Relaxed surfaces of ZnAs2 (Pna21)

Miller indices refer to the conventional cell with roughly a = 9.8 Å, b = 5.5 Å, c = 5.3 Å. A slab's termination, or an adsorbate's site, needn't be the most stable one. Unless it was free, the lattice is the bulk crystal's, which may come from another functional.

A (100) slab (16 As and 8 Zn atoms), relaxed in r2SCAN:
24
Lattice="5.396 0 0 0 5.359 0 0 0 31.2921" pbc="T T F"
As 5.117 3.314 6.839
Zn 3.439 1.659 7.406
As 1.3 2.302 8.347
As 4.043 4.893 8.41
As 0.394 0.484 9.754
Zn 2.139 4.086 9.806
Zn 4.813 1.381 11.809
As 3.075 3.147 11.862
As 1.286 2.246 13.197
As 4.027 4.926 13.257
As 2.24 0.467 14.592
Zn 0.5 4.063 14.644
Zn 3.198 1.384 16.648
As 4.938 3.147 16.7
As 1.329 2.246 18.035
As 3.984 4.925 18.095
As 0.377 0.467 19.43
Zn 2.115 4.06 19.483
Zn 4.837 1.406 21.486
As 3.092 3.164 21.538
As 1.345 2.214 22.882
As 3.998 4.982 22.945
Zn 0.741 4.338 23.886
As 2.419 0.634 24.453

A (110) slab (24 As and 12 Zn atoms), relaxed in r2SCAN:
36
Lattice="5.359 0 0 0 11.0797 0 0 0 27.6405" pbc="T T F"
As 3.209 9.132 7.69
As 0.136 3.765 7.76
Zn 1.26 1.723 7.912
As 2.186 5.158 7.933
Zn 1.513 7.449 8.357
As 2.326 10.989 8.929
As 4.84 8.377 9.407
As 4.79 3.297 10.057
As 2.958 4.951 10.207
Zn 4.012 1.005 10.373
As 0.412 10.378 10.361
Zn 3.89 7.02 11.226
Zn 1.19 4.044 11.629
As 3.066 0.649 12.63
As 0.35 6.157 12.635
Zn 1.23 10.09 12.685
As 2.139 7.832 12.792
As 2.15 2.713 13.467
As 4.829 10.994 14.174
As 4.819 5.875 14.849
As 0.386 1.979 15.01
Zn 3.91 3.618 14.956
As 3.029 7.55 15.006
Zn 3.87 9.663 16.012
Zn 1.211 6.688 16.414
Zn 1.332 1.623 17.268
As 3.092 3.33 17.279
As 0.279 8.757 17.434
As 2.111 10.411 17.584
As 2.16 5.33 18.233
As 5.006 2.718 18.712
Zn 4.193 6.258 19.284
Zn 3.939 0.905 19.728
As 4.866 8.55 19.708
As 2.816 9.942 19.881
As 0.53 4.576 19.95

A (301) slab (32 As and 16 Zn atoms), relaxed in r2SCAN with the first 19 atoms held:
48
Lattice="5.396 0 0 0 18.7647 0 0 0 25.5228" pbc="T T F"
As 2.282 1.139 10.689
As 4.98 4.523 11.115
As 1.326 16.119 11.343
As 4.024 6.765 11.39
Zn 0.54 18.423 11.644
Zn 3.238 2.986 11.977
As 0.416 8.225 12.071
As 3.114 11.61 12.497
As 1.372 4.441 12.725
As 4.07 13.852 12.772
Zn 2.158 6.745 13.026
Zn 4.856 10.073 13.359
As 2.282 15.312 13.453
As 4.98 18.696 13.879
As 1.326 11.528 14.106
As 4.024 2.174 14.154
Zn 0.54 13.831 14.407
Zn 3.238 17.159 14.741
As 0.416 3.634 14.834
As 3.022 2.07 6.804
As 4.067 4.236 7.272
Zn 4.629 0.868 8.136
As 2.549 5.618 8.23
As 5.065 9.166 8.254
As 1.363 1.923 8.532
As 4.041 11.321 8.722
Zn 0.698 4.238 8.938
Zn 3.36 7.707 9.205
As 0.18 12.734 9.608
As 2.948 16.201 9.562
As 1.381 9 9.928
As 4.023 18.353 10.073
Zn 2.001 11.328 10.323
Zn 4.714 14.821 10.583
As 3.111 6.98 15.262
Zn 2.017 1.942 15.432
As 4.054 9.236 15.511
As 1.29 18.456 15.576
Zn 5.227 5.868 15.826
As 2.304 10.727 16.229
As 4.966 14.061 16.631
Zn 0.743 8.89 16.731
As 4.018 16.322 16.912
As 1.624 6.718 17.195
Zn 2.856 12.98 17.211
As 0.244 17.89 17.73
Zn 1.844 16.037 18.057
As 1.052 13.821 18.555

A (201) slab (24 As and 12 Zn atoms), relaxed in r2SCAN with the first 12 atoms held:
36
Lattice="5.396 0 0 0 14.4402 0 0 0 22.8773" pbc="T T F"
As 4.024 0.463 10.561
As 4.07 7.683 10.561
As 3.114 5.43 10.721
As 4.98 12.65 10.721
As 0.416 2.027 10.95
As 2.282 9.247 10.95
Zn 4.856 4.086 11.861
Zn 3.238 11.306 11.861
Zn 2.158 0.756 12.171
Zn 0.54 7.976 12.171
As 1.326 5.657 12.316
As 1.372 12.877 12.316
As 5.062 2.177 7.032
As 3.032 9.397 7.032
As 4.036 4.369 7.065
As 4.058 11.589 7.065
As 0.183 5.924 7.645
As 2.515 13.144 7.645
Zn 3.354 0.913 8.238
Zn 4.74 8.133 8.238
Zn 2.001 4.707 8.645
Zn 0.697 11.927 8.645
As 1.387 2.35 8.698
As 1.311 9.57 8.698
As 4.054 3.69 14.136
As 4.04 10.91 14.136
As 3.098 1.434 14.323
As 4.996 8.654 14.323
As 2.303 5.289 14.554
As 0.395 12.509 14.554
Zn 5.212 0.443 15.091
Zn 2.882 7.663 15.091
Zn 0.735 3.583 15.41
Zn 1.963 10.803 15.41
As 1.613 1.543 16.274
As 1.085 8.763 16.274
